Relaxed crystal structures

Ti3Fe9Al4 (P4/mmm), relaxed in r2SCAN:
{"group": "P4/mmm", "cell": {"a": 6.062, "c": 5.637}, "sites": [["Ti", "1a", 0, 0, 0], ["Ti", "2e", 0, 0.5, 0.5], ["Fe", "1c", 0.5, 0.5, 0], ["Fe", "8r", 0.2551, 0.2551, 0.2404], ["Al", "1b", 0, 0, 0.5], ["Al", "1d", 0.5, 0.5, 0.5], ["Al", "2f", 0, 0.5, 0]]}

Ti2Fe4BeAl (P4/mmm), relaxed in r2SCAN:
{"group": "P4/mmm", "cell": {"a": 4.246, "c": 5.507}, "sites": [["Al", "1a", 0, 0, 0], ["Be", "1d", 0.5, 0.5, 0.5], ["Ti", "1c", 0.5, 0.5, 0], ["Ti", "1b", 0, 0, 0.5], ["Fe", "4i", 0, 0.5, 0.2624]]}

TaFe4Al2 (R-3m), relaxed in r2SCAN:
{"group": "R-3m", "cell": {"a": 4.173, "c": 18.108}, "sites": [["Ta", "3a", 0, 0, 0], ["Fe", "6c", 0, 0, 0.1492], ["Fe", "6c", 0, 0, 0.284], ["Al", "6c", 0, 0, 0.4257]]}

Fe6AlGe (P-6m2), relaxed in r2SCAN:
{"group": "P-6m2", "cell": {"a": 5.167, "c": 4.225}, "sites": [["Al", "1a", 0, 0, 0], ["Ge", "1d", "1/3", "2/3", 0.5], ["Fe", "3j", 0.5063, 0.4937, 0], ["Fe", "3k", 0.8267, 0.1733, 0.5]]}

TiTaFe4Al2 (P4/mmm), relaxed in r2SCAN:
{"group": "P4/mmm", "cell": {"a": 4.121, "c": 5.821}, "sites": [["Ta", "1a", 0, 0, 0], ["Ti", "1d", 0.5, 0.5, 0.5], ["Al", "1c", 0.5, 0.5, 0], ["Al", "1b", 0, 0, 0.5], ["Fe", "4i", 0, 0.5, 0.2522]]}

TiTaFe4Al2 (P4/mmm), relaxed in OFR2:
{"group": "P4/mmm", "cell": {"a": 4.13, "c": 5.815}, "sites": [["Ta", "1a", 0, 0, 0], ["Ti", "1d", 0.5, 0.5, 0.5], ["Al", "1c", 0.5, 0.5, 0], ["Al", "1b", 0, 0, 0.5], ["Fe", "4i", 0, 0.5, 0.2519]]}
